Relaxed surfaces of AsBiO4 (I41/a)

Miller indices refer to the conventional cell with roughly a = 5.1 Å, c = 11.7 Å. A slab's termination, or an adsorbate's site, needn't be the most stable one. Unless it was free, the lattice is the bulk crystal's, which may come from another functional.

A (001) slab (4 As, 4 Bi and 16 O atoms), relaxed in r2SCAN:
24
Lattice="5.0959 0 0 0 5.0959 0 0 0 25.0445" pbc="T T F"
O 1.369 0.454 7.286
O 3.727 2.094 7.286
As 2.548 1.274 8.139
Bi 0 3.822 8.234
O 3.338 0.047 9.096
O 1.758 2.501 9.096
O 4.384 2.561 10.153
O 0.711 5.083 10.153
As 0 1.274 11.032
Bi 2.548 3.822 11.053
O 3.846 0.584 11.942
O 1.25 1.964 11.942
O 3.846 3.132 13.103
O 1.25 4.512 13.103
Bi 2.548 1.274 13.991
As 0 3.822 14.013
O 4.384 0.013 14.892
O 0.711 2.535 14.892
O 3.338 2.595 15.949
O 1.758 5.049 15.949
Bi 0 1.274 16.81
As 2.548 3.822 16.906
O 1.369 3.002 17.758
O 3.727 4.642 17.758

A (101) slab (6 As, 6 Bi and 24 O atoms), relaxed in r2SCAN:
36
Lattice="5.0959 0 0 -2.548 6.3814 0 0 0 27.3082" pbc="T T F"
O -0.471 1.841 7.109
Bi 1.195 0.032 7.417
O 3.173 4.222 7.508
O 0.561 5.426 8.054
As 3.724 2.768 8.159
O 2.277 1.837 8.538
O 0.143 0.157 9.309
As 1.258 5.58 9.572
O -0.612 3.035 9.679
O 1.922 4.219 10.332
Bi 1.226 1.984 10.604
O 0.108 6.226 10.614
O -0.071 0.355 12.029
Bi -1.301 4.621 11.965
O 3.126 2.311 12.282
O 0.553 3.377 12.757
As 3.813 0.962 13.043
O -0.042 6.265 13.367
O 2.59 4.741 13.941
As 1.283 3.662 14.265
O 4.543 1.247 14.551
O 1.97 2.313 15.026
Bi 1.301 0.003 15.343
O 0.071 4.269 15.28
Bi 3.87 2.64 16.704
O 2.44 4.78 16.694
O 3.174 0.405 16.976
O 0.612 1.589 17.629
As 1.29 5.426 17.736
O -0.143 4.467 17.999
O 2.819 2.787 18.77
As 1.372 1.856 19.149
O 1.987 5.58 19.254
O 1.922 0.402 19.8
Bi -1.195 4.592 19.892
O 0.471 2.783 20.199

A (114) slab (10 As, 10 Bi and 40 O atoms), relaxed in r2SCAN:
60
Lattice="7.2067 0 0 3.6034 9.2826 0 0 0 27.8351" pbc="T T F"
O 7.577 8.068 7.524
As 6.51 7.921 8.821
Bi 9.568 8.13 8.794
O 3.269 1.78 8.978
O 5.943 6.362 9.029
O 5.149 8.949 8.971
O 5.94 1.13 9.307
O 2.547 5.916 9.418
O 5.017 3.708 9.683
Bi 1.277 1.768 9.817
As 4.65 2.084 9.921
O 7.776 8.275 9.996
Bi 6.032 5.195 10.98
As 2.513 5.372 11.008
O 2.191 3.68 11.141
O 10.316 8.293 11.154
O 4.176 1.582 11.481
O 6.652 2.962 11.718
O 5.875 7.634 11.699
O 1.387 0.862 11.835
O 4 5.566 11.839
O 8.452 6.157 11.783
As 4.491 8.496 12.124
Bi 8.075 8.469 12.304
Bi 2.664 2.609 13.234
As 6.309 2.54 13.307
O 5.948 0.888 13.486
O 6.663 5.473 13.655
O 4.128 8.06 13.711
O 4.895 3.427 13.77
O 3.079 0.206 14.124
O 2.311 4.838 14.065
O 7.75 2.793 14.18
O 8.466 7.377 14.349
As 8.104 5.725 14.528
Bi 4.543 5.657 14.601
Bi 9.942 9.079 15.531
As 6.319 9.052 15.711
O 3.207 2.699 15.996
O 5.819 7.403 16
O 1.332 0.631 16.137
O 5.961 2.108 16.052
O 7.762 5.303 16.118
O 3.031 6.683 16.354
O 5.015 4.585 16.694
O 7.701 9.255 16.681
As 4.694 2.893 16.827
Bi 8.381 3.07 16.855
O 10.241 9.273 17.839
As 2.557 6.181 17.914
Bi 5.93 6.498 18.019
O 2.189 4.557 18.152
O 4.66 2.349 18.417
O 8.474 7.135 18.528
O 1.263 1.903 18.806
O 3.938 6.485 18.857
O 5.661 8.599 18.864
Bi 4.845 0.136 19.041
As 0.696 0.344 19.014
O 6.836 0.197 20.311

A (112) slab (8 As, 8 Bi and 32 O atoms), relaxed in r2SCAN:
48
Lattice="6.8713 0 0 0 7.2067 0 0 0 26.9782" pbc="T T F"
O 1.387 0.643 7.169
O 4.512 0.357 8.121
O 6.557 5.723 8.193
As 1.578 0.903 8.746
O 4.012 4.849 8.679
Bi 4.839 2.377 8.885
As 5.08 6.15 8.862
Bi 1.51 4.717 8.991
O 2.657 2.221 9.09
O 0.16 1.418 9.613
O 2.059 6.707 9.712
O 6.703 4.167 10.371
O 5.154 6.604 10.53
O 4.677 2.298 11.121
O 2.641 4.14 11.15
O 2.257 1.324 11.787
Bi 6.787 0.928 11.883
As 3.202 2.729 11.918
As 6.71 4.533 12.023
Bi 3.347 6.32 11.954
O 0.799 5.918 12.194
O 5.17 4.875 12.669
O 0.362 3.098 12.777
O 4.757 0.542 13.406
O 3.317 3.062 13.572
O 0.84 0.506 14.202
O 2.904 5.935 14.309
O 0.403 4.892 14.784
Bi 4.727 4.49 15.024
As 1.364 6.277 14.955
As 4.871 0.874 15.061
Bi 1.286 2.675 15.095
O 5.816 2.279 15.191
O 5.433 6.67 15.828
O 3.396 1.305 15.858
O 2.919 4.206 16.448
O 1.371 6.643 16.608
O 6.014 4.103 17.266
O 1.042 2.185 17.366
O 5.417 1.382 17.889
Bi 6.563 6.093 17.987
Bi 3.234 1.227 18.093
As 2.994 4.66 18.116
As 6.495 2.7 18.232
O 4.061 5.961 18.299
O 1.516 5.087 18.785
O 3.562 3.247 18.857
O 6.687 2.961 19.809
